Relaxed point defects in Cu2CdSnSe3S (Cm)

Each is one defect in a periodic cell, named by the atoms that it adds and removes. Nearby atoms may have rearranged, and its site needn't be the most stable one. Unless it was free, the lattice is the bulk crystal's, which may come from another functional.

One interstitial Cu atom (Cd6Cu13S6Se18Sn6, charge -1), loosely relaxed in r2SCAN:
49
Lattice="4.052 -8.1832 -5.6634 4.1202 -8.1832 5.6595 -8.1722 -8.1832 0.0039" pbc="T T T"
S -0.106 -12.217 -4.418
S 3.881 -8.2 -4.406
Cd -2.133 -16.353 -3.039
Cd 1.979 -12.142 -2.951
Sn -2.084 -12.228 -2.949
Sn 1.969 -8.165 -2.859
Se 2.168 -18.522 -1.501
Se -2.066 -18.471 -1.404
Se -2.096 -14.267 -1.385
Se 2.174 -14.282 -1.448
Se 6.106 -14.311 -1.329
Se -2.056 -10.269 -1.29
Se 2.048 -6.173 -1.279
Se -2.095 -6.123 -1.315
Se 2.133 -10.145 -1.234
Se -6.303 -10.263 -1.04
Cu 0.025 -14.365 -0.31
Cu 0.079 -18.504 -0.25
Cu -0.048 -6.359 -0.069
Cu 4.061 -18.492 -0.018
Cu 4.089 -14.203 0.035
Cu -4.136 -10.385 -0.021
Cu 0.008 -10.158 -0.004
Cu -4.149 -5.983 0.047
Cu -0.165 -22.611 0.112
Cu -4.097 -14.304 0.074
Cu 4.217 -10.216 0.166
Cu -0.181 -1.991 0.196
S 0.392 -16.402 0.548
Cu -1.74 -16.906 0.672
Se 0.096 -12.362 1.051
Se -3.999 -8.194 1.128
Se 0.008 -4.226 1.122
Se -0.05 -20.422 1.189
Se 4.092 -16.37 1.174
S -4.128 -12.332 1.191
S 4.039 -12.267 1.223
S -0.054 -8.243 1.203
Se -3.855 -16.306 1.413
Cd -2.032 -12.487 2.631
Cd 1.807 -16.394 2.654
Sn 2.072 -12.31 2.724
Cd 1.989 -8.252 2.735
Sn 2.068 -4.167 2.667
Cd 6.036 -12.17 2.845
Sn -1.989 -8.202 2.757
Sn -1.322 -16.366 3.256
Se 2.055 -10.32 4.362
Se -2.158 -14.234 4.575

One interstitial Cu atom (Cd6Cu13S6Se18Sn6, atomic moments summing to 0.7 μB), relaxed in r2SCAN:
49
Lattice="4.052 -8.1832 -5.6634 4.1202 -8.1832 5.6595 -8.1722 -8.1832 0.0039" pbc="T T T"
S -0.094 -12.242 -4.47
S 3.962 -8.171 -4.481
Cd -2.155 -16.334 -2.965
Cd 1.969 -12.226 -2.966
Sn -2.006 -12.256 -2.908
Sn 2.033 -8.159 -2.938
Se -1.991 -18.408 -1.337
Se 2.034 -18.348 -1.323
Se -2.03 -14.272 -1.317
Se 2.081 -14.308 -1.304
Se 6.15 -14.211 -1.32
Se -2.031 -10.265 -1.301
Se -6.123 -10.179 -1.318
Se 2.051 -10.151 -1.311
Se 2.08 -6.174 -1.311
Se -2.076 -6.271 -1.116
Cu 4.086 -18.509 -0.071
Cu 0.021 -14.522 -0.097
Cu 4.121 -10.297 -0.087
Cu 0.042 -6.3 -0.054
Cu 0.005 -22.61 -0.037
Cu -0.002 -18.301 0.04
Cu -4.073 -14.185 0.025
Cu 4.108 -14.198 0.021
Cu -4.094 -10.359 -0.045
Cu -0.006 -10.119 0.008
Cu -4.132 -6.04 0.122
Cu 0.058 -1.944 0.066
Se 0.11 -20.467 1.139
Se -3.955 -16.36 1.106
Se 4.131 -16.355 1.123
Se -0.001 -12.31 1.147
S 4.2 -12.222 1.064
Se 0.057 -4.135 1.122
S -0.033 -16.37 1.214
S -4.168 -12.263 1.191
Se -4.062 -8.234 1.153
S -0.044 -8.222 1.316
Cu 0.526 -10.282 2.462
Cd 2.022 -16.354 2.743
Sn 2.263 -12.479 2.737
Cd -2.131 -12.294 2.718
Cd 6.127 -12.268 2.687
Sn -6.097 -12.222 2.728
Sn -1.962 -16.347 2.75
Sn -2.069 -8.127 2.767
Cd 2.19 -8.081 2.763
Se 2.099 -10.26 4.346
Se -1.987 -14.358 4.375

One interstitial Cu atom (Cd12Cu25S12Se36Sn12, charge +1), relaxed in r2SCAN:
97
Lattice="-12.2924 0 -5.6556 0.0682 -8.1832 11.3229 0.0682 8.1832 11.3229" pbc="T T T"
Cd -10.286 -0.003 -2.938
Se -10.219 -2.079 -1.292
Se -10.223 2.094 -1.298
Cu -8.178 -1.927 0.019
Cu -8.181 1.932 0.013
Se -3.993 0.003 1.138
Se -12.18 0.006 1.159
S -8.225 0.007 1.209
S -0.051 -0.026 1.17
Cd -10.215 -4.056 2.728
Sn -10.153 -0.009 2.75
Cd -6.139 -0.018 2.709
Sn -1.967 -0.012 2.739
Cd -10.13 3.992 2.724
Se -6.13 2.078 4.344
Se -10.135 6.213 4.282
Se -10.185 -6.127 4.393
Se -6.098 -2.082 4.368
Se -10.192 -1.991 4.377
Se -2.02 -2.002 4.362
Se -10.193 1.977 4.388
Se -2.011 1.997 4.357
Cu -4.079 1.885 5.623
Cu -8.139 -5.997 5.69
Cu -8.145 -2.161 5.677
Cu 0.025 -2.16 5.673
Cu -4.061 -1.934 5.68
Cu -8.147 2.158 5.681
Cu 0.035 2.152 5.657
Cu -8.078 6.017 5.734
Se -12.139 -4.089 6.821
Se -3.97 -4.096 6.81
Se -8.055 -0.001 6.819
Se -12.155 4.117 6.768
Se -4.02 4.067 6.753
S -8.186 -4.074 6.896
S -0.013 -4.075 6.892
S -4.103 -0.004 6.874
S -8.224 4.082 6.874
S -0.036 4.08 6.94
Sn -10.124 -4.076 8.426
Cd -6.099 -4.088 8.4
Sn -1.954 -4.074 8.414
Cd -10.186 -0.013 8.4
Sn -6.034 0.005 8.411
Cd -2.029 -0.038 8.381
Sn -2.057 3.997 8.397
Sn -10.159 4.11 8.409
Cd -6.14 4.085 8.366
Se -2.026 6.085 9.94
Se -6.064 -6.179 10.029
Se -1.983 -6.071 10.036
Se -1.981 -2.091 10.04
Se -6.07 -1.991 10.025
Se -6.053 2.017 10.012
Se -1.994 2.046 10.039
Se -10.156 2.097 10.014
Se -6.075 6.173 10.004
Se -10.172 -2.084 10.058
Cu 0.065 6.261 11.195
Cu 0.06 -6.254 11.344
Cu -4.032 -6.016 11.34
Cu -4.032 -2.162 11.337
Cu -8.111 -1.918 11.327
Cu 0.06 -1.928 11.34
Cu 0.05 1.928 11.345
Cu -8.097 1.957 11.308
Cu -4.033 2.16 11.34
Cu -4.088 6.03 11.382
Se -7.99 -4.08 12.445
S -4.059 -4.087 12.539
S -8.103 0.024 12.498
Se -3.918 -0.005 12.475
S 0.022 0 12.544
Se -12.085 0.052 12.513
Se -8.019 4.099 12.468
S -4.065 4.087 12.536
Cd -1.981 4.1 14.039
Sn -5.987 -4.096 14.072
Cd -1.983 -4.088 14.06
Cu -12.147 -2.012 14.103
Cd -6.039 0.014 14.053
Sn -1.905 -0.003 14.084
Sn -9.987 0.116 14.059
Sn -6.002 4.106 14.073
Se -6.035 -2.083 15.672
Se -1.94 -1.999 15.707
Se -1.964 2.012 15.682
Se -6.047 2.103 15.682
Cu 0.079 2.254 16.916
Cu -4 -1.933 16.99
Cu -4.007 1.934 16.993
Cu 0.089 -2.156 17.079
Se -8.008 0.013 18.125
S -4.076 -0.002 18.175
Sn -5.992 0.007 19.736
Cd -2.046 0.094 19.687
